Relaxed structures from a DFT study of Mn on Hf's site in HfSiO4 (I41/amd)

They can include metastable forms and reference structures, such as a clean host or a free molecule. Learned potentials proposed many of the starting structures, and made any amorphous part.

A periodic cell (Hf29MnO120Si30, charge -2, net moment 5 μB), relaxed in DD-r2SCAN (26.9% exact exchange):
180
Lattice="9.8282 3.2761 8.9057 3.2761 -9.8282 -8.9057 -3.2761 9.8282 -8.9057" pbc="T T T"
O 0 1.216 -15.924
Si -0.002 0.02 -14.849
O 1.199 -3.273 -14.428
O 1.206 0.011 -13.781
Hf 3.276 -0.009 -13.355
Si -0.003 3.266 -13.359
O 3.276 -2.069 -12.98
O 3.286 2.068 -12.936
O 0 2.066 -12.278
O -0.004 4.476 -12.288
Si 3.276 -3.276 -11.886
Hf 0.004 -0.006 -11.874
Si 3.276 3.278 -11.873
O 2.071 0 -11.467
O 4.481 -0.003 -11.465
O -2.069 6.554 -11.444
O 1.999 -3.275 -10.945
O 4.552 -3.277 -10.945
O 2.065 3.29 -10.81
O 4.487 3.293 -10.809
Si 3.275 -6.55 -10.381
Si 3.276 -0.002 -10.381
Hf -0.004 3.275 -10.395
Hf 6.552 3.276 -10.391
O 6.567 -1.194 -9.984
O 0.001 1.212 -9.967
O 6.547 1.213 -9.971
O -0.004 5.343 -9.971
O 3.275 -7.801 -9.36
O 3.276 1.249 -9.36
O 3.277 -5.398 -9.288
O 3.274 -1.154 -9.288
O 3.279 5.343 -9.316
Hf 3.277 -9.819 -8.901
Mn 3.276 -3.276 -8.905
Si 6.552 0.002 -8.907
Hf 3.274 3.266 -8.901
Si -0.001 6.552 -8.905
O 1.154 -3.277 -8.523
O 5.397 -3.275 -8.523
O 1.204 3.276 -8.491
O 5.346 3.278 -8.488
O 7.757 3.274 -8.488
O 5.358 -6.567 -7.827
O 1.193 0.015 -7.827
O 5.358 0.015 -7.828
O 7.764 -0.001 -7.843
O 1.208 6.549 -7.84
O -1.209 6.555 -7.84
Hf 3.275 -6.495 -7.443
Si 6.55 -3.277 -7.43
Hf 3.276 -0.057 -7.443
Si -0.005 3.272 -7.425
Si 6.552 3.276 -7.42
Hf 3.277 6.548 -7.416
O 3.275 2.06 -7.018
O 9.826 2.075 -6.998
O 3.277 4.477 -6.998
O 3.275 -4.552 -6.865
O 3.276 -2 -6.866
O -0.011 2.069 -6.353
O 6.563 2.07 -6.351
O -0.002 4.483 -6.366
O 6.54 4.482 -6.351
O 0.001 8.621 -6.366
O 6.549 -4.481 -6.345
O 6.551 -2.072 -6.344
Hf 6.542 -6.549 -5.935
Si 3.276 -3.276 -5.925
Hf 0.009 -0.003 -5.935
Hf 6.546 -0.005 -5.936
Si 3.277 3.256 -5.943
Hf -0.001 6.552 -5.931
Hf 6.558 6.557 -5.936
O 4.494 -6.589 -5.499
O 2.057 0.036 -5.499
O 4.499 0.037 -5.498
O 8.618 0 -5.533
O 2.076 6.548 -5.522
O 8.604 6.515 -5.498
O 4.485 6.552 -5.533
O 8.62 -3.287 -4.874
O 2.069 3.265 -4.875
O 4.485 3.254 -4.874
O 8.618 3.298 -4.874
O 2.068 9.828 -4.87
O 2.068 -3.276 -4.831
O 4.483 -3.276 -4.831
Hf 6.543 -3.276 -4.455
Si 3.278 0.01 -4.454
Si 9.818 0.002 -4.451
Hf 6.552 3.276 -4.452
Si 3.285 6.55 -4.451
Hf -0.001 3.285 -4.45
O -0.001 5.345 -4.074
O 6.552 -5.345 -4.035
O 6.563 -1.207 -4.03
O -0.011 1.207 -4.031
O 6.574 1.209 -4.03
O 6.53 5.343 -4.03
O 6.54 7.759 -4.03
O 9.833 -5.345 -3.386
O 3.279 -1.2 -3.383
O 9.791 -1.219 -3.406
O 3.275 1.21 -3.372
O 9.791 1.223 -3.407
O 3.313 5.329 -3.407
O 3.312 7.771 -3.406
Hf 3.276 -3.276 -2.974
Hf 9.831 -3.267 -2.97
Si 6.572 0.001 -2.962
Hf 3.271 3.282 -2.969
Si 6.532 6.551 -2.962
Hf 3.273 9.819 -2.97
O 7.758 -3.287 -2.552
O 11.899 -3.273 -2.56
O 1.204 3.276 -2.561
O 5.346 3.265 -2.554
O 7.757 3.287 -2.554
O 5.345 9.839 -2.552
O 5.344 -3.278 -2.539
O 1.21 -0.014 -1.905
O 5.35 0.001 -1.907
O 7.768 -0.001 -1.887
O 5.335 6.553 -1.887
O 7.753 6.551 -1.907
Si 6.555 -3.28 -1.48
Hf 3.279 0.001 -1.489
Hf 9.885 0 -1.462
Si 6.552 3.276 -1.485
Hf 3.218 6.552 -1.462
Si 6.548 9.832 -1.48
O 9.832 -4.49 -1.065
O 3.279 -2.068 -1.065
O 9.813 -2.083 -1.078
O 3.274 2.064 -1.061
O 9.812 2.082 -1.077
O 3.291 4.47 -1.077
O 6.551 -2.072 -0.414
O 6.55 2.07 -0.417
O 6.554 4.481 -0.417
O 6.552 8.624 -0.414
O 6.549 11.037 -0.41
Si 9.827 -3.278 -0.001
Hf 6.562 -0.002 -0.004
Si 3.277 3.276 0.002
Si 9.826 3.276 0.002
Hf 6.542 6.553 -0.004
O 2.072 -0.001 0.415
O 4.484 0.003 0.411
O 8.619 6.549 0.411
O 8.579 0.001 0.455
O 4.525 6.551 0.455
O 8.615 -3.275 1.062
O 11.021 -3.292 1.078
O 4.489 3.281 1.066
O 8.614 3.271 1.066
Si 3.28 0.004 1.481
Si 9.83 0 1.476
Hf 6.552 3.276 1.486
Hf 6.55 9.832 1.49
O 6.538 -1.21 1.905
O 6.535 1.211 1.904
O 6.568 5.341 1.904
O 6.565 7.762 1.905
O 9.828 -1.205 2.562
O 3.286 1.206 2.552
O 9.83 1.205 2.561
Si 6.55 0.001 2.968
Si 6.553 6.551 2.968
O 5.344 3.281 3.386
O 7.759 3.271 3.386
O 7.759 0.011 4.031
O 7.759 6.552 4.036
Hf 9.836 0 4.45
Si 6.552 3.276 4.453
O 9.828 2.068 4.87
O 6.547 2.068 5.52
Si 9.827 3.274 5.939
O 8.617 3.259 7.002

A periodic cell (Hf29MnO120Si30, net moment 3 μB), relaxed in r2SCAN:
180
Lattice="9.8719 3.2906 8.956 3.2906 -9.8719 -8.956 -3.2906 9.8719 -8.956" pbc="T T T"
O 0.001 1.229 -16.017
Si 0.002 0.02 -14.934
O 1.218 -3.289 -14.521
O 1.219 0.013 -13.858
Hf 3.296 0.018 -13.452
Si 0 3.274 -13.423
O 3.292 -2.071 -13.059
O 3.304 2.066 -13.012
O -0.002 2.066 -12.337
O 0 4.49 -12.35
Si 3.29 -3.291 -12.031
Hf 0.001 -0.002 -11.941
Si 3.292 3.281 -11.938
O 2.081 -0.053 -11.534
O 4.507 -0.051 -11.535
O -2.08 6.588 -11.511
O 2.116 -3.291 -10.888
O 4.464 -3.291 -10.888
O 2.079 3.263 -10.86
O 4.504 3.267 -10.857
Si 3.287 -6.49 -10.457
Si 3.294 -0.092 -10.457
Hf -0.009 3.284 -10.45
Hf 6.581 3.291 -10.445
O 6.574 -1.213 -10.035
O 0.002 1.205 -10.029
O 6.577 1.214 -10.034
O -0.002 5.36 -10.035
O 3.289 -7.692 -9.371
O 3.288 -5.219 -9.405
Mn 3.29 -3.291 -9.367
O 3.292 -1.362 -9.405
O 3.291 1.111 -9.371
O 3.296 5.342 -9.369
Hf 3.293 -9.823 -8.956
Si 0.005 -0.009 -8.953
Si 6.572 0 -8.954
Hf 3.287 3.241 -8.956
Si -0.001 6.581 -8.972
O 1.339 -3.292 -8.6
O 5.241 -3.289 -8.6
O 1.204 3.271 -8.547
O 5.366 3.28 -8.539
O 7.795 3.301 -8.539
O 5.363 -6.567 -7.878
O 1.218 -0.015 -7.878
O 5.36 -0.007 -7.879
O 7.788 0.004 -7.878
O -1.216 6.583 -7.893
O 1.215 6.579 -7.893
Si 6.444 -3.287 -7.487
Si -0.014 3.278 -7.475
Si 6.581 3.29 -7.461
Hf 3.3 6.563 -7.47
Hf 3.291 -6.514 -7.43
Hf 3.29 -0.067 -7.43
O 3.289 2.061 -7.061
O 9.875 2.091 -7.052
O 3.286 4.489 -7.052
O 3.291 -4.582 -6.896
O 3.289 -1.999 -6.896
O 6.51 -4.499 -6.399
O 6.507 -2.076 -6.4
O -0.013 2.068 -6.393
O 6.585 2.076 -6.384
O -0.006 4.498 -6.406
O 6.576 4.505 -6.384
O 0.005 8.664 -6.406
Hf 6.573 -6.57 -5.974
Si 3.29 -3.291 -5.964
Hf 0.007 -0.011 -5.974
Hf 6.571 -0.003 -5.97
Si 3.288 3.271 -5.978
Hf -0.001 6.581 -6.024
Hf 6.59 6.584 -5.97
O 8.658 0.001 -5.553
O 2.071 6.58 -5.565
O 4.504 6.58 -5.553
O 4.515 -6.634 -5.527
O 2.065 0.053 -5.527
O 4.514 0.052 -5.527
O 8.647 6.529 -5.527
O 2.082 -3.291 -4.852
O 4.499 -3.29 -4.852
O 8.638 -3.283 -4.9
O 2.07 3.277 -4.902
O 4.499 3.286 -4.894
O 8.662 3.295 -4.894
O 2.089 9.873 -4.906
Hf 6.554 -3.292 -4.478
Si 3.289 0.017 -4.467
Si 9.877 -0.001 -4.485
Hf -0.006 3.273 -4.496
Hf 6.581 3.29 -4.477
Si 3.284 6.582 -4.485
O 6.586 -5.374 -4.057
O 6.593 -1.215 -4.059
O -0.015 1.224 -4.056
O -0.003 5.361 -4.103
O 6.568 7.796 -4.059
O 6.599 1.217 -4.049
O 6.562 5.364 -4.049
O 9.868 -5.367 -3.404
O 3.29 -1.2 -3.394
O 9.893 -1.21 -3.4
O 3.291 1.224 -3.381
O 9.896 1.206 -3.398
O 3.265 5.375 -3.398
O 3.268 7.791 -3.4
Hf 3.29 -3.291 -2.993
Hf 9.864 -3.293 -2.99
Si -0.003 0.01 -2.982
Si 6.589 -0.002 -2.981
Hf 3.288 3.292 -2.985
Si 6.572 6.583 -2.981
Hf 3.297 9.874 -2.99
O 5.37 -3.298 -2.555
O 7.799 -3.298 -2.565
O 11.945 -3.24 -2.579
O 1.209 3.343 -2.578
O 5.365 3.292 -2.566
O 7.797 3.289 -2.566
O 5.362 9.879 -2.565
O 1.21 0.028 -1.904
O 5.381 -0.004 -1.9
O 7.805 -0.007 -1.896
O 5.356 6.588 -1.896
O 7.78 6.585 -1.9
Si 6.588 -3.309 -1.486
Hf 3.298 0.006 -1.494
Hf 9.859 -0.004 -1.48
Si 6.581 3.29 -1.491
Hf 3.302 6.585 -1.48
Si 6.574 9.89 -1.486
O 9.875 -4.505 -1.078
O 3.292 -2.07 -1.079
O 9.878 -2.078 -1.079
O 3.288 2.086 -1.073
O 9.878 2.07 -1.078
O 3.283 4.511 -1.078
O 6.598 -2.09 -0.411
O 6.591 2.073 -0.415
O 6.57 4.508 -0.415
O 6.563 8.671 -0.411
O 6.575 11.11 -0.413
Si 9.88 -3.291 0.002
Hf 6.609 -0.008 0.012
Si 3.285 3.299 0.003
Hf 6.552 6.589 0.012
O 2.086 0.019 0.409
O 4.525 0.006 0.413
O 8.75 -0.004 0.417
O 4.412 6.585 0.417
O 8.637 6.575 0.413
O 8.664 -3.295 1.078
O 11.093 -3.284 1.077
O 4.503 3.297 1.075
O 8.658 3.285 1.075
Si 3.303 0.012 1.481
Si 10.008 -0.004 1.469
Hf 6.581 3.29 1.491
Hf 6.57 9.89 1.486
O 6.603 -1.219 1.901
O 6.607 1.208 1.901
O 6.555 5.373 1.901
O 6.558 7.8 1.901
O 9.945 -1.215 2.556
O 3.303 1.222 2.563
O 9.943 1.208 2.557
Si 6.602 -0.005 2.981
Si 6.559 6.586 2.981
O 5.366 3.29 3.398
O 7.796 3.291 3.398
O 7.782 6.58 4.05
O 7.814 -0.008 4.056
Hf 9.898 0.001 4.478
Si 6.581 3.29 4.474
O 9.866 2.083 4.899
O 6.584 2.076 5.552
O 8.657 3.314 7.055

A periodic cell (Hf29MnO120Si30, charge -1, net moment 4 μB), relaxed in r2SCAN:
180
Lattice="9.8719 3.2906 8.956 3.2906 -9.8719 -8.956 -3.2906 9.8719 -8.956" pbc="T T T"
O 0.003 1.232 -16.017
Si 0.002 0.023 -14.934
O 1.207 -3.287 -14.52
O 1.217 0.015 -13.855
Hf 3.294 -0.01 -13.44
Si -0.001 3.276 -13.425
O 3.291 -2.079 -13.069
O 3.301 2.058 -13.008
O -0.001 2.067 -12.339
O -0.001 4.493 -12.349
Si 3.29 -3.291 -11.986
Hf 0.002 -0.009 -11.94
Si 3.29 3.274 -11.937
O 2.08 -0.063 -11.522
O 4.505 -0.061 -11.522
O -2.079 6.59 -11.509
O 2.043 -3.291 -10.973
O 4.537 -3.29 -10.973
O 2.076 3.266 -10.859
O 4.503 3.269 -10.858
Si 3.288 -6.478 -10.437
Si 3.292 -0.104 -10.437
Hf -0.012 3.284 -10.449
Hf 6.581 3.291 -10.446
O 6.587 -1.208 -10.04
O 0.001 1.209 -10.027
O 6.575 1.217 -10.031
O -0.002 5.362 -10.03
O 3.29 -7.712 -9.378
O 3.29 1.13 -9.378
O 3.295 5.341 -9.369
O 3.289 -5.255 -9.345
O 3.291 -1.326 -9.345
Mn 3.29 -3.291 -9.128
Hf 3.294 -9.823 -8.956
Si 6.575 0 -8.957
Hf 3.286 3.241 -8.956
Si -0.001 6.581 -8.961
O 1.265 -3.291 -8.593
O 5.315 -3.291 -8.593
O 1.205 3.273 -8.545
O 5.366 3.28 -8.539
O 7.796 3.301 -8.539
O 5.37 -6.574 -7.873
O 1.21 -0.008 -7.873
O 5.367 -0.004 -7.876
O 7.792 0.003 -7.883
O -1.217 6.585 -7.887
O 1.216 6.577 -7.887
Si 6.501 -3.291 -7.484
Si -0.014 3.28 -7.472
Si 6.581 3.29 -7.462
Hf 3.296 6.565 -7.465
Hf 3.291 -6.514 -7.445
Hf 3.289 -0.067 -7.445
O 3.286 2.058 -7.061
O 9.874 2.094 -7.05
O 3.287 4.487 -7.05
O 3.291 -4.569 -6.906
O 3.289 -2.013 -6.906
O 6.536 -4.503 -6.39
O 6.535 -2.08 -6.392
O -0.014 2.072 -6.39
O 6.588 2.076 -6.387
O -0.006 4.5 -6.406
O 6.574 4.505 -6.387
O 0.005 8.662 -6.406
Hf 6.574 -6.578 -5.969
Si 3.29 -3.291 -5.954
Hf 0.006 -0.003 -5.969
Hf 6.573 -0.006 -5.972
Si 3.288 3.267 -5.978
Hf -0.001 6.581 -5.989
Hf 6.588 6.587 -5.972
O 8.652 0.002 -5.568
O 2.083 6.577 -5.564
O 4.509 6.579 -5.568
O 4.515 -6.625 -5.528
O 2.065 0.043 -5.528
O 4.514 0.041 -5.529
O 8.647 6.54 -5.529
O 2.079 -3.291 -4.85
O 4.501 -3.291 -4.85
O 8.644 -3.296 -4.902
O 2.073 3.275 -4.899
O 4.503 3.273 -4.9
O 8.658 3.308 -4.9
O 2.084 9.874 -4.9
Hf 6.564 -3.295 -4.478
Si 3.29 0.014 -4.468
Si 9.863 0.001 -4.486
Hf -0.005 3.3 -4.484
Hf 6.581 3.291 -4.478
Si 3.298 6.58 -4.486
O 6.583 -5.379 -4.054
O 6.593 -1.218 -4.059
O -0.012 1.232 -4.052
O 6.601 1.214 -4.054
O -0.002 5.369 -4.113
O 6.561 5.367 -4.054
O 6.568 7.799 -4.059
O 9.871 -5.367 -3.401
O 3.29 -1.202 -3.393
O 9.847 -1.221 -3.421
O 3.29 1.223 -3.383
O 9.848 1.22 -3.419
O 3.313 5.361 -3.419
O 3.314 7.802 -3.421
Hf 3.29 -3.291 -2.986
Hf 9.868 -3.284 -2.988
Si -0.001 0.017 -2.981
Si 6.598 -0.003 -2.981
Hf 3.287 3.299 -2.983
Si 6.563 6.584 -2.981
Hf 3.293 9.865 -2.988
O 5.368 -3.3 -2.553
O 7.797 -3.307 -2.567
O 11.947 -3.23 -2.566
O 5.367 3.285 -2.569
O 7.795 3.296 -2.569
O 1.21 3.353 -2.566
O 5.365 9.888 -2.567
O 1.213 0.025 -1.903
O 5.379 -0.003 -1.908
O 7.807 -0.007 -1.897
O 5.354 6.588 -1.897
O 7.782 6.584 -1.908
Si 6.587 -3.312 -1.485
Hf 3.301 0.006 -1.493
Hf 9.91 -0.002 -1.49
Si 6.581 3.29 -1.493
Hf 3.251 6.583 -1.49
Si 6.574 9.893 -1.485
O 9.877 -4.508 -1.075
O 3.292 -2.072 -1.074
O 9.865 -2.083 -1.084
O 3.288 2.081 -1.071
O 9.863 2.077 -1.082
O 3.298 4.504 -1.082
O 6.592 -2.092 -0.412
O 6.587 2.075 -0.417
O 6.574 4.506 -0.417
O 6.569 8.673 -0.412
O 6.576 11.112 -0.413
Si 9.877 -3.29 -0.001
Hf 6.613 -0.008 0.001
Si 3.289 3.297 0.003
Si 9.872 3.284 0.003
Hf 6.548 6.589 0.001
O 2.084 0.017 0.411
O 4.52 0.005 0.411
O 8.697 -0.001 0.429
O 4.465 6.582 0.429
O 8.641 6.576 0.411
O 8.66 -3.294 1.073
O 11.085 -3.287 1.08
O 4.507 3.295 1.077
O 8.655 3.286 1.077
Si 3.303 0.01 1.484
Si 9.951 0.001 1.472
Hf 6.581 3.291 1.492
Hf 6.575 9.888 1.491
O 6.591 -1.218 1.906
O 6.591 1.213 1.905
O 6.571 5.368 1.905
O 6.57 7.799 1.906
O 9.917 -1.21 2.564
O 3.303 1.219 2.566
O 9.916 1.212 2.566
Si 6.593 -0.003 2.981
Si 6.568 6.584 2.981
O 5.366 3.291 3.402
O 7.796 3.29 3.402
O 7.808 0.005 4.054
O 7.787 6.579 4.056
Hf 9.888 0.005 4.478
Si 6.581 3.29 4.478
O 9.869 2.089 4.902
O 6.581 2.076 5.555
O 8.658 3.312 7.054

A periodic cell (Hf29MnO120Si30, charge -2, net moment 5 μB), relaxed in r2SCAN:
180
Lattice="9.8719 3.2906 8.956 3.2906 -9.8719 -8.956 -3.2906 9.8719 -8.956" pbc="T T T"
O 0 1.224 -16.016
Si -0.002 0.02 -14.933
O 1.207 -3.287 -14.511
O 1.214 0.012 -13.857
Hf 3.29 -0.009 -13.431
Si -0.003 3.281 -13.434
O 3.29 -2.076 -13.053
O 3.301 2.075 -13.011
O -0.004 4.498 -12.356
O 0 2.073 -12.345
Si 3.29 -3.291 -11.952
Hf 0.004 -0.006 -11.941
Si 3.291 3.292 -11.94
O 2.078 -0.003 -11.533
O 4.503 -0.005 -11.532
O -2.076 6.583 -11.512
O 2.007 -3.29 -11.003
O 4.573 -3.292 -11.003
O 2.072 3.304 -10.869
O 4.509 3.307 -10.869
Hf -0.005 3.289 -10.453
Si 3.29 -6.577 -10.439
Si 3.291 -0.005 -10.439
Hf 6.581 3.291 -10.45
O 6.596 -1.201 -10.042
O 0.001 1.22 -10.025
O 6.576 1.221 -10.029
O -0.004 5.365 -10.029
O 3.289 -7.837 -9.411
O 3.291 1.255 -9.411
O 3.293 5.365 -9.367
O 3.291 -5.416 -9.337
O 3.289 -1.166 -9.337
Hf 3.292 -9.861 -8.951
Mn 3.29 -3.291 -8.956
Si 6.581 0.002 -8.957
Hf 3.289 3.28 -8.951
Si -0.001 6.581 -8.956
O 1.165 -3.292 -8.574
O 5.415 -3.29 -8.574
O 1.211 3.291 -8.541
O 5.368 3.293 -8.538
O 7.794 3.288 -8.538
O 5.38 -6.596 -7.869
O 1.201 0.015 -7.869
O 5.379 0.015 -7.87
O 7.8 -0.002 -7.886
O -1.217 6.584 -7.882
O 1.215 6.578 -7.882
Hf 3.29 -6.523 -7.485
Si 6.576 -3.291 -7.473
Hf 3.29 -0.058 -7.485
Si -0.005 3.287 -7.467
Si 6.581 3.29 -7.461
Hf 3.292 6.577 -7.458
O 3.289 2.066 -7.06
O 9.87 2.082 -7.039
O 3.291 4.499 -7.039
O 3.289 -4.574 -6.908
O 3.291 -2.007 -6.908
O 6.576 -4.503 -6.38
O 6.578 -2.079 -6.379
O -0.012 2.077 -6.387
O 6.592 2.077 -6.385
O -0.003 4.505 -6.4
O 6.569 4.504 -6.385
O 0.002 8.657 -6.4
Hf 6.571 -6.578 -5.968
Si 3.29 -3.291 -5.96
Hf 0.009 -0.003 -5.968
Hf 6.574 -0.005 -5.97
Si 3.291 3.27 -5.977
Hf -0.001 6.581 -5.964
Hf 6.587 6.586 -5.97
O 8.654 -0.001 -5.566
O 2.083 6.577 -5.555
O 4.507 6.582 -5.566
O 4.516 -6.618 -5.531
O 2.064 0.036 -5.531
O 4.521 0.037 -5.53
O 8.641 6.544 -5.53
O 2.076 -3.291 -4.858
O 4.505 -3.291 -4.858
O 8.656 -3.301 -4.901
O 2.076 3.279 -4.901
O 4.507 3.268 -4.9
O 8.655 3.313 -4.9
O 2.076 9.872 -4.895
Hf 6.572 -3.291 -4.481
Si 3.292 0.01 -4.478
Si 9.861 0.002 -4.477
Hf -0.001 3.3 -4.475
Hf 6.581 3.291 -4.478
Si 3.3 6.579 -4.477
O 6.581 -5.367 -4.06
O 6.592 -1.214 -4.055
O -0.011 1.216 -4.055
O 6.603 1.217 -4.055
O 0 5.367 -4.097
O 6.558 5.364 -4.055
O 6.569 7.795 -4.055
O 9.877 -5.366 -3.403
O 3.294 -1.207 -3.4
O 9.835 -1.226 -3.424
O 3.29 1.217 -3.389
O 9.834 1.231 -3.425
O 3.328 5.35 -3.425
O 3.327 7.807 -3.424
Hf 3.29 -3.291 -2.991
Hf 9.874 -3.281 -2.987
Si 6.601 0.001 -2.978
Hf 3.286 3.297 -2.985
Si 6.56 6.58 -2.978
Hf 3.287 9.862 -2.987
O 5.366 -3.293 -2.556
O 7.795 -3.302 -2.568
O 11.949 -3.286 -2.576
O 1.211 3.293 -2.577
O 5.367 3.279 -2.57
O 7.794 3.302 -2.57
O 5.367 9.883 -2.568
O 1.217 -0.014 -1.913
O 5.372 0.001 -1.916
O 7.805 -0.001 -1.895
O 5.357 6.582 -1.895
O 7.789 6.58 -1.916
Si 6.584 -3.295 -1.488
Hf 3.294 0.001 -1.497
Hf 9.929 0 -1.47
Si 6.581 3.29 -1.494
Hf 3.232 6.581 -1.47
Si 6.577 9.876 -1.488
O 9.876 -4.512 -1.073
O 3.293 -2.075 -1.073
O 9.856 -2.09 -1.086
O 3.289 2.071 -1.069
O 9.856 2.089 -1.085
O 3.305 4.492 -1.085
O 6.58 -2.079 -0.415
O 6.579 2.078 -0.417
O 6.583 4.503 -0.417
O 6.581 8.66 -0.415
O 6.578 11.088 -0.411
Si 9.871 -3.293 -0.001
Hf 6.592 -0.002 -0.005
Si 3.292 3.29 0.002
Si 9.87 3.291 0.002
Hf 6.57 6.583 -0.005
O 2.079 -0.001 0.415
O 4.507 0.003 0.411
O 8.655 6.578 0.411
O 8.616 0.001 0.455
O 4.545 6.58 0.455
O 8.652 -3.289 1.07
O 11.073 -3.306 1.086
O 4.511 3.296 1.074
O 8.651 3.285 1.074
Si 3.295 0.004 1.489
Si 9.876 0 1.483
Hf 6.581 3.291 1.495
Hf 6.579 9.876 1.498
O 6.567 -1.218 1.914
O 6.564 1.218 1.913
O 6.597 5.363 1.913
O 6.594 7.799 1.914
O 9.874 -1.212 2.577
O 3.301 1.214 2.569
O 9.877 1.213 2.576
Si 6.579 0.001 2.984
Si 6.582 6.58 2.984
O 5.366 3.296 3.404
O 7.796 3.285 3.404
O 7.796 0.011 4.055
O 7.795 6.581 4.061
Hf 9.88 0 4.475
Si 6.581 3.29 4.478
O 9.871 2.076 4.896
O 6.576 2.075 5.553
Si 9.871 3.289 5.972
O 8.653 3.274 7.044
